Relaxed structures: Fr2KCdF6

In Fr2KCdF6, one F atom in 18 (site 1 of 2) was replaced by O, S or Br. All runs used one cell of 30 atoms, in which the atoms and the lattice relaxed.

Fr2KCdF6 (I4/m), relaxed in r2SCAN:
{"group": "I4/m", "cell": {"a": 6.629, "c": 9.378}, "sites": [["Cd", "2b", 0, 0, 0.5], ["F", "4e", 0, 0, 0.2719], ["F", "8h", 0.2228, 0.2334, 0.5], ["Fr", "4d", 0, 0.5, 0.25], ["K", "2a", 0, 0, 0]]}

Fr2KCdF6 (I4/m), relaxed in PBEsol:
{"group": "I4/m", "cell": {"a": 6.59, "c": 9.328}, "sites": [["Cd", "2b", 0, 0, 0.5], ["F", "4e", 0, 0, 0.2711], ["F", "8h", 0.2208, 0.2369, 0.5], ["Fr", "4d", 0, 0.5, 0.25], ["K", "2a", 0, 0, 0]]}

O substituting for F (site 1 of 2) in Fr2KCdF6 (I4/m), 1 in 18, relaxed in r2SCAN:
30
Lattice="0 6.6455 0 6.6455 0 0 3.3227 3.3227 -13.9362" pbc="T T T"
K 3.323 3.323 -13.924
F 5.116 5.12 -13.909
F 8.171 5.116 -13.909
Cd 6.645 6.645 -13.931
F 5.12 8.175 -13.909
F 8.175 8.171 -13.909
F 6.645 6.645 -11.802
Fr 6.645 3.323 -11.635
Fr 3.323 6.645 -11.635
O 3.323 3.323 -11.23
Cd 3.323 3.323 -9.305
F 4.842 4.817 -9.298
F 8.474 4.842 -9.298
K 6.645 6.645 -9.298
F 4.817 8.449 -9.298
F 8.449 8.474 -9.298
F 3.323 3.323 -7.302
Fr 6.645 3.323 -6.939
Fr 3.323 6.645 -6.939
F 6.645 6.645 -6.791
F 1.528 1.524 -4.676
F 5.122 1.528 -4.676
K 3.323 3.323 -4.659
F 1.524 5.118 -4.676
F 5.118 5.122 -4.676
Cd 6.645 6.645 -4.651
F 6.645 6.645 -2.512
Fr 6.645 3.323 -2.32
Fr 3.323 6.645 -2.32
F 3.323 3.323 -2.123

O substituting for F (site 1 of 2) in Fr2KCdF6 (I4/m), 1 in 18, relaxed in PBEsol:
30
Lattice="0 6.6095 0 6.6095 0 0 3.3048 3.3048 -13.8797" pbc="T T T"
Cd 6.61 6.61 -13.872
F 5.072 5.098 -13.849
F 8.121 5.072 -13.849
F 5.098 8.147 -13.849
F 8.147 8.121 -13.849
F 6.61 6.61 -11.746
Fr 6.61 3.305 -11.597
Fr 3.305 6.61 -11.597
O 3.305 3.305 -11.202
Cd 3.305 3.305 -9.269
F 4.838 4.788 -9.26
F 8.431 4.838 -9.26
K 6.61 6.61 -9.259
F 4.788 8.381 -9.26
F 8.381 8.431 -9.26
F 3.305 3.305 -7.268
Fr 6.61 3.305 -6.9
Fr 3.305 6.61 -6.9
F 6.61 6.61 -6.77
F 1.537 1.511 -4.66
F 5.099 1.537 -4.66
F 1.511 5.073 -4.66
F 5.073 5.099 -4.66
K 3.305 3.305 -4.632
Cd 6.61 6.61 -4.634
F 6.61 6.61 -2.498
Fr 6.61 3.305 -2.31
Fr 3.305 6.61 -2.31
F 3.305 3.305 -2.117
K 0 0 0.001

S substituting for F (site 1 of 2) in Fr2KCdF6 (I4/m), 1 in 18, relaxed in r2SCAN:
30
Lattice="0 6.6466 0 6.6466 0 0 3.3233 3.3233 -14.3025" pbc="T T T"
F 5.061 5.115 -14.155
F 8.178 5.061 -14.155
Cd 6.647 6.647 -14.232
F 5.115 8.232 -14.155
F 8.232 8.178 -14.155
F 6.647 6.647 -12.083
Fr 6.647 3.323 -11.984
Fr 3.323 6.647 -11.984
S 3.323 3.323 -11.715
F 4.891 4.777 -9.566
F 8.517 4.891 -9.566
K 6.647 6.647 -9.551
F 4.777 8.402 -9.566
F 8.402 8.517 -9.566
Cd 3.323 3.323 -9.324
F 3.323 3.323 -7.281
Fr 6.647 3.323 -7.092
Fr 3.323 6.647 -7.092
F 6.647 6.647 -7.022
Cd 6.647 6.647 -4.879
F 1.567 1.494 -4.821
F 5.152 1.567 -4.821
F 1.494 5.079 -4.821
F 5.079 5.152 -4.821
K 3.323 3.323 -4.683
F 6.647 6.647 -2.74
Fr 6.647 3.323 -2.428
Fr 3.323 6.647 -2.428
F 3.323 3.323 -2.083
K 6.647 6.647 -0.375

S substituting for F (site 1 of 2) in Fr2KCdF6 (I4/m), 1 in 18, relaxed in PBEsol:
30
Lattice="0 6.6007 0 6.6007 0 0 3.3003 3.3003 -14.2375" pbc="T T T"
Cd 6.601 6.601 -14.158
F 8.118 5.008 -14.071
F 5.008 5.084 -14.071
F 8.193 8.118 -14.071
F 5.084 8.193 -14.071
F 6.601 6.601 -12.014
Fr 6.601 3.3 -11.938
Fr 3.3 6.601 -11.938
S 3.3 3.3 -11.666
F 4.872 4.743 -9.542
F 8.458 4.872 -9.542
K 6.601 6.601 -9.51
F 4.743 8.329 -9.542
F 8.329 8.458 -9.542
Cd 3.3 3.3 -9.291
F 3.3 3.3 -7.249
Fr 6.601 3.3 -7.057
Fr 3.3 6.601 -7.057
F 6.601 6.601 -7.001
Cd 6.601 6.601 -4.856
F 1.572 1.48 -4.805
F 5.12 1.572 -4.805
F 1.48 5.029 -4.805
F 5.029 5.12 -4.805
K 3.3 3.3 -4.659
F 6.601 6.601 -2.714
Fr 6.601 3.3 -2.412
Fr 3.3 6.601 -2.412
F 3.3 3.3 -2.07
K 6.601 6.601 -0.362

Br substituting for F (site 1 of 2) in Fr2KCdF6 (I4/m), 1 in 18, relaxed in r2SCAN:
30
Lattice="0 6.6832 0 6.6832 0 0 3.3416 3.3416 -14.5084" pbc="T T T"
F 8.211 5.125 -14.475
F 5.125 5.156 -14.475
Cd 6.683 6.683 -14.5
F 5.156 8.242 -14.475
F 8.242 8.211 -14.475
F 6.683 6.683 -12.324
Fr 6.683 3.342 -12.228
Fr 3.342 6.683 -12.228
Br 3.342 3.342 -11.981
K 6.683 6.683 -9.678
F 4.904 4.81 -9.527
F 8.556 4.904 -9.527
F 4.81 8.462 -9.527
F 8.462 8.556 -9.527
Cd 3.342 3.342 -9.352
F 3.342 3.342 -7.25
Fr 6.683 3.342 -7.214
Fr 3.342 6.683 -7.214
F 6.683 6.683 -7.075
F 1.543 1.504 -4.858
F 5.179 1.543 -4.858
F 1.504 5.14 -4.858
F 5.14 5.179 -4.858
Cd 6.683 6.683 -4.948
K 3.342 3.342 -4.745
F 6.683 6.683 -2.825
Fr 6.683 3.342 -2.517
Fr 3.342 6.683 -2.517
F 3.342 3.342 -2.154
K 6.683 6.683 -0.449

Br substituting for F (site 1 of 2) in Fr2KCdF6 (I4/m), 1 in 18, relaxed in PBEsol:
30
Lattice="0 6.6486 0 6.6486 0 0 3.3243 3.3243 -14.4719" pbc="T T T"
Cd 6.649 6.649 -14.469
F 5.114 5.103 -14.427
F 8.194 5.114 -14.427
F 5.103 8.183 -14.427
F 8.183 8.194 -14.427
Fr 6.649 3.324 -12.284
Fr 3.324 6.649 -12.284
F 6.649 6.649 -12.293
Br 3.324 3.324 -11.918
K 6.649 6.649 -9.657
F 4.892 4.778 -9.473
F 8.52 4.892 -9.473
F 4.778 8.405 -9.473
F 8.405 8.52 -9.473
Cd 3.324 3.324 -9.32
F 3.324 3.324 -7.223
Fr 6.649 3.324 -7.2
Fr 3.324 6.649 -7.2
F 6.649 6.649 -7.05
Cd 6.649 6.649 -4.925
F 1.527 1.517 -4.831
F 5.132 1.527 -4.831
F 1.517 5.121 -4.831
F 5.121 5.132 -4.831
K 3.324 3.324 -4.74
F 6.649 6.649 -2.798
Fr 6.649 3.324 -2.578
Fr 3.324 6.649 -2.578
F 3.324 3.324 -2.157
K 6.649 6.649 -0.429
